Relaxed structures from a DFT study of gaseous Pt(allyl)2; name: bis(allyl)platinum

They can include metastable forms and fragments. An ion may have rearranged or come apart. Learned potentials proposed many of the starting structures.

The cation of Pt(allyl)2 (6 C, 10 H and 1 Pt atoms, charge +1, doublet), relaxed in ωB97X-D3(BJ):
17
pbc="F F F"
Pt -0.148 -0.076 0.333
C -0.977 1.876 -0.187
C -1.984 0.873 -0.178
C -1.822 -0.23 -1.058
H -0.466 2.139 -1.119
H -0.964 2.636 0.6
H -2.724 0.836 0.63
H -1.36 -0.091 -2.042
H -2.467 -1.107 -0.95
C 1.96 0.298 0.759
C 1.623 -1.063 0.984
C 1.109 -1.804 -0.114
H 2.177 0.95 1.612
H 2.37 0.616 -0.206
H 1.544 -1.455 2.005
H 1.468 -1.61 -1.13
H 0.663 -2.788 0.06

The anion of Pt(allyl)2 (6 C, 10 H and 1 Pt atoms, charge -1, doublet), relaxed in ωB97X-D3(BJ):
17
pbc="F F F"
Pt -0.537 -1.329 -0.512
C -0.146 1.441 -0.041
C -1.329 0.47 0.066
C -2.126 -0.015 -1.043
H -0.054 1.773 -1.089
H -0.33 2.355 0.559
H -1.789 0.429 1.065
H -1.978 0.426 -2.039
H -3.165 -0.309 -0.844
C 1.184 0.739 0.395
C 0.921 -0.72 0.792
C 1.423 -1.889 0.098
H 1.671 1.29 1.225
H 1.896 0.756 -0.447
H 0.628 -0.854 1.845
H 2.159 -1.755 -0.708
H 1.571 -2.809 0.677
